Crystal record: Mn6FeAlO2 (Fm-3m)

This crystal was built from Mn6FeGaN2 (Fm-3m; itself a constructed crystal) by replacing N by O, then replacing Ga by Al.

We optimised the atoms and lattice with plane-wave r2SCAN in VASP, keeping the symmetry. We then ran PBEsol+SOC (VASP) on the result. For comparison we relaxed it with PBEsol (VASP).

Computing times, on virtual CPUs of a shared Intel Xeon server
Method | k-points | One run
r2SCAN (VASP) | 7×7×7 | not given
PBEsol (VASP) | 7×7×7 | not given
PBEsol+SOC (VASP) | 7×7×7 | not given
MS-B86bl (VASP) | 7×7×7 | not given
RPA@PBEsol (VASP) | n/a | not given
PBEsol+DMFT (w2dynamics) | 12×12×12 | 13 min on 8 CPUs
One run is the wall time to compute the 10-atom cell from scratch, at fixed geometry with those k-points, plus any analysis of its bands, orbitals and charges, which differs between methods. The RPA's time for a cell covers about twenty starts of its program, on the primitive cell and several k-meshes, which count as one run. DMFT's k-points and times are for primitive cells, which can have fewer atoms, and one run covers its bands and all the iterations of its loop.

r2SCAN tends to overstate a metal's moments. The formation energy's elemental references include antiferromagnetic fcc Mn. The density of states is a broadened average over interpolated bands, and can be 20% or more from the value at the Fermi level itself. The spins were started parallel, and another order may lie lower.

Property | r2SCAN | PBEsol | PBEsol+SOC
Formation energy (eV/atom) | −0.549 | −0.316 | n/a
Spin moment per atom (μB) | 2.27 | 1.86 | 2.09
Volume per atom (Å³) | 12.49 | 11.32 | n/a
Bulk modulus (GPa) | 95 | 92 | n/a
Density of states at E_F (states/eV per atom) | 0.41 | 0.97 | 0.55
Shear modulus (GPa) | 69 | 43 | n/a

It has no band gap in r2SCAN, and the states at the Fermi level are mainly Mn d. The machine-learned potential PET-OMat-S disagrees on the volume per atom, giving 16.27 Å³. The hybrid HSE06 in the program VASP has no result, as it failed a test of convergence. Dynamical mean-field theory (PBEsol+DMFT in w2dynamics; U = 7.2 eV and J = 0.82 eV on Fe d; U = 6.8 eV and J = 0.76 eV on Mn d; a static U of 8 eV on O p) describes the paramagnet at 600 K. Such results depend on U and J, and some true Mott insulators stay metals. The paramagnet is a bad metal, in which d electrons of Mn scatter too strongly to form quasiparticles, so it has no mass enhancement. It has unscreened d moments of up to 3.2 μB.

At 0 K, the machine-learned potential PET-OMat-S finds no imaginary vibration in a supercell of 80 atoms. The RPA's numerical error is about 5 meV per atom in a crystal with a clear gap and 15 in one without (40 in a magnetic metal), or at times three times that, so it doesn't resolve smaller differences. Its formation energies count from magnetic elements whose own energies can be 0.1 to 0.2 eV per atom off. In RPA@PBEsol (VASP), at the r2SCAN geometry and so with some strain energy, this crystal's formation energy from the elements is −0.444 eV/atom.

The crystal is cubic (Fm-3m). Its primitive cell in fractional coordinates:
a, b, c = 5.61, 5.61, 5.61 Å; α, β, γ = 60°, 60°, 60°
O 0.25 0.25 0.25
O 0.75 0.75 0.75
Mn 0.5 0 0
Mn 0.5 0 0.5
Mn 0 0.5 0.5
Mn 0 0.5 0
Mn 0.5 0.5 0
Mn 0 0 0.5
Fe 0 0 0
Al 0.5 0.5 0.5